Relaxed point defects in MgBeSn2P4 (I-4)

Each is one defect in a periodic cell, named by the atoms that it adds and removes. Nearby atoms may have rearranged, and its site needn't be the most stable one. Unless it was free, the lattice is the bulk crystal's, which may come from another functional.

Ti in place of one Sn atom (Be6Mg6P24Sn11Ti), loosely relaxed in r2SCAN:
48
Lattice="2.8059 -8.4177 -5.6696 2.8059 8.4177 -5.6696 8.4177 -2.8059 5.6696" pbc="T T T"
Be 5.627 -2.839 -8.508
Sn 8.397 0.008 -8.484
P 4.336 -4.077 -7.193
P 6.802 -1.483 -7.169
P 4.439 1.473 -7.174
Sn 5.613 -5.605 -5.667
Mg 8.396 -2.77 -5.676
Mg 14.024 -2.802 -5.664
Mg 2.852 -2.744 -5.667
Ti 5.616 -0.004 -5.681
Mg 2.846 2.749 -5.676
Mg 8.367 2.758 -5.66
Sn 5.603 5.61 -5.669
P 4.163 -1.169 -4.167
P 7.073 1.164 -4.165
P 4.073 4.316 -4.152
P 4.069 -6.868 -4.139
P 12.774 -4.364 -4.143
P 7.162 -4.332 -4.147
P 9.722 -1.269 -4.142
Be 2.805 -5.577 -2.851
Be 8.42 -5.607 -2.839
Sn 5.626 -2.787 -2.844
Sn 11.253 -2.815 -2.826
Be 2.782 -0.01 -2.838
Be 8.453 -0.011 -2.831
Sn 5.603 2.776 -2.842
Sn 11.219 2.803 -2.832
Be 8.396 5.602 -2.834
P 9.678 -9.96 -1.524
P 7.143 -6.865 -1.519
P 4.082 -4.324 -1.533
P 9.69 -4.343 -1.524
P 1.527 -1.263 -1.523
P 7.158 -1.261 -1.519
P 9.71 1.242 -1.515
P 4.055 1.252 -1.521
P 7.128 4.328 -1.523
Sn 8.436 -8.395 -0.003
Sn 8.393 -2.829 0.006
Mg 5.6 -0.01 0.004
Sn 8.421 2.79 0.003
P 9.982 -7.107 1.513
P 6.842 -4.102 1.531
P 9.938 -1.553 1.524
P 4.321 -1.534 1.542
P 6.872 1.529 1.527
Sn 8.413 -0.006 2.835

Ti in place of one Sn atom (Be6Mg6P24Sn11Ti, charge +2), loosely relaxed in r2SCAN:
48
Lattice="2.8059 -8.4177 -5.6696 2.8059 8.4177 -5.6696 8.4177 -2.8059 5.6696" pbc="T T T"
Be 5.597 -2.844 -8.613
P 6.854 -1.54 -7.326
P 4.342 1.511 -7.303
P 4.388 -4.016 -7.182
Ti 5.587 -0.036 -6.045
Mg 8.388 -2.774 -5.727
Sn 5.601 -5.533 -5.595
P 4.062 -6.865 -4.162
P 12.753 -4.366 -4.226
P 9.679 -1.258 -4.193
P 4.015 4.3 -4.246
P 9.69 -6.875 -4.097
P 7.22 -4.313 -4.119
P 4.67 -0.753 -3.901
P 6.513 0.686 -3.926
Sn 5.632 -8.391 -2.898
Be 2.813 -5.58 -2.906
Sn 11.203 -2.833 -2.933
Be 8.439 -5.606 -2.789
Be 8.383 -0.136 -2.802
Be 2.85 0.103 -2.755
Sn 5.46 2.829 -2.796
Sn 11.219 2.78 -2.805
Be 8.397 5.608 -2.83
Sn 5.754 -2.839 -2.715
P 1.58 -1.269 -1.57
P 9.622 1.221 -1.579
P 7.106 4.306 -1.58
P 9.686 -9.961 -1.526
P 7.139 -6.894 -1.511
P 4.05 -4.337 -1.54
P 9.716 -4.307 -1.499
P 7.204 -1.295 -1.372
P 4.04 1.317 -1.392
Mg 5.657 -5.553 -0.072
Mg 11.23 -5.598 -0.05
Mg 11.182 -0.076 -0.078
Sn 8.456 -8.405 -0.006
Sn 2.792 -2.795 -0.004
Mg 0.029 -0.002 -0.047
Sn 8.375 2.77 -0.029
Sn 8.459 -2.85 0.115
Mg 5.618 0.015 0.061
P 9.993 -7.084 1.515
P 4.341 -1.559 1.523
P 6.847 -4.124 1.581
P 9.988 -1.523 1.584
Sn 8.429 0.018 2.876

Ti in place of one Sn atom (Be6Mg6P24Sn11Ti, charge -2, atomic moments summing to 1.5 μB), loosely relaxed in r2SCAN:
48
Lattice="2.8059 -8.4177 -5.6696 2.8059 8.4177 -5.6696 8.4177 -2.8059 5.6696" pbc="T T T"
Be 5.616 -2.821 -8.521
Sn 8.41 -0.019 -8.511
Be 5.597 2.796 -8.478
P 4.337 -4.055 -7.187
P 6.881 -1.565 -7.196
P 4.35 1.524 -7.152
Sn 5.621 -5.682 -5.716
Mg 8.453 -2.868 -5.724
Sn 11.207 -0.002 -5.669
Sn 5.699 0.012 -5.624
Mg 2.858 2.849 -5.616
Mg 8.366 2.772 -5.62
Sn 5.546 5.605 -5.633
P 7.129 -4.356 -4.163
P 4.071 -1.277 -4.16
P 9.686 -1.311 -4.151
P 4.048 -6.88 -4.119
P 12.793 -4.357 -4.14
P 7.152 1.267 -4.056
P 4.118 4.327 -4.065
Be 8.41 -5.614 -2.857
Be 8.446 -0.024 -2.852
Sn 5.599 -2.817 -2.841
Sn 11.264 -2.814 -2.845
Be 2.794 -0.016 -2.845
Ti 5.626 2.797 -2.835
Sn 11.196 2.798 -2.807
P 1.522 -1.258 -1.554
P 4.072 1.287 -1.615
P 7.152 4.333 -1.613
P 9.703 -9.932 -1.528
P 7.128 -6.861 -1.522
P 4.059 -4.339 -1.506
P 9.689 -4.349 -1.54
P 7.145 -1.276 -1.533
P 9.692 1.233 -1.499
Mg 5.573 0.049 -0.068
Mg 11.212 -5.62 0.003
Sn 8.41 -2.813 -0.008
Mg 0.004 -0.003 -0.002
Sn 8.398 2.869 -0.046
P 9.942 -7.155 1.545
P 6.873 -4.075 1.525
P 4.368 -1.511 1.499
P 9.949 -1.532 1.506
P 6.879 1.547 1.499
Be 5.617 -2.773 2.838
Sn 8.427 0.025 2.819

Ti in place of one Sn atom (Be6Mg6P24Sn11Ti, charge -1, atomic moments summing to 0.8 μB), loosely relaxed in r2SCAN:
48
Lattice="2.8059 -8.4177 -5.6696 2.8059 8.4177 -5.6696 8.4177 -2.8059 5.6696" pbc="T T T"
Be 5.635 -2.834 -8.521
Sn 8.385 -0.029 -8.488
P 4.34 -4.073 -7.196
P 6.787 -1.496 -7.184
P 4.432 1.481 -7.189
Sn 5.613 -5.61 -5.662
Mg 8.361 -2.753 -5.678
Mg 14.011 -2.807 -5.651
Mg 2.863 -2.726 -5.66
Ti 5.615 -0.001 -5.669
Mg 2.861 2.72 -5.67
Sn 5.597 5.58 -5.662
Mg 8.353 2.729 -5.645
P 4.067 -6.871 -4.141
P 12.755 -4.366 -4.135
P 7.152 -4.331 -4.136
P 9.693 -1.26 -4.148
P 4.136 -1.173 -4.134
P 7.096 1.163 -4.124
P 4.071 4.293 -4.14
Be 2.78 -5.592 -2.859
Be 8.413 -5.612 -2.839
Sn 5.59 -2.787 -2.844
Sn 11.246 -2.783 -2.82
Be 2.785 -0.04 -2.815
Be 8.447 -0.001 -2.816
Sn 5.635 2.763 -2.838
Sn 11.218 2.787 -2.82
Be 8.395 5.59 -2.835
P 9.673 -9.963 -1.525
P 7.133 -6.87 -1.533
P 4.069 -4.36 -1.526
P 9.687 -4.35 -1.53
P 1.515 -1.276 -1.499
P 7.16 -1.278 -1.515
P 9.717 1.229 -1.489
P 4.052 1.255 -1.515
P 7.119 4.351 -1.5
Sn 8.418 -8.398 -0.005
Sn 8.393 -2.837 0.008
Mg 5.602 -0.019 -0.005
Sn 8.418 2.796 0.001
P 9.978 -7.105 1.498
P 6.844 -4.117 1.535
P 4.334 -1.555 1.525
P 9.937 -1.57 1.539
P 6.87 1.524 1.526
Sn 8.417 -0.01 2.836

Ti in place of one Sn atom (Be6Mg6P24Sn11Ti, charge +1, atomic moments summing to 0.7 μB), loosely relaxed in r2SCAN:
48
Lattice="2.8059 -8.4177 -5.6696 2.8059 8.4177 -5.6696 8.4177 -2.8059 5.6696" pbc="T T T"
Sn 8.419 -0.068 -8.491
Be 5.389 -2.636 -8.239
P 4.308 1.487 -7.293
P 4.395 -4.185 -7.168
P 6.895 -1.586 -7.146
Mg 2.887 -2.79 -5.676
Mg 2.815 8.376 -5.669
Sn 5.619 -5.76 -5.603
Mg 8.469 -2.8 -5.626
Sn 5.652 0.194 -5.601
Mg 8.319 2.865 -5.624
P 4.555 3.843 -4.541
P 7.204 -4.421 -4.187
P 12.792 -4.435 -4.172
P 4.144 -1.228 -4.168
P 6.208 2.451 -4.172
P 4.045 -6.957 -4.093
P 9.759 -1.311 -4.147
Be 2.8 -5.622 -2.858
Sn 11.259 -2.902 -2.853
Sn 5.691 -2.811 -2.949
Be 8.384 -5.673 -2.791
Be 2.833 -0.036 -2.844
Be 8.778 -0.314 -2.549
Ti 5.117 3.338 -2.251
P 4.164 -4.321 -1.658
P 4.101 1.256 -1.558
P 9.661 1.321 -1.562
P 9.71 -9.965 -1.505
P 9.704 -4.408 -1.528
P 1.544 -1.26 -1.548
P 7.181 -1.311 -1.525
P 7.183 4.35 -1.506
P 7.061 -6.905 -1.445
Sn 2.948 -2.763 -0.137
Mg 11.141 -0.111 -0.138
Sn 8.456 -8.403 0.002
Sn 8.436 -2.874 0.009
Mg 5.633 -0.006 -0.032
Sn 8.345 2.769 0.029
P 10.008 -7.135 1.502
P 9.974 -1.572 1.508
P 4.388 -1.549 1.525
P 6.887 -4.105 1.551
P 6.858 1.48 1.571
Sn 8.467 -5.621 2.807
Sn 8.436 -0.055 2.818
Be 5.644 -2.805 2.859
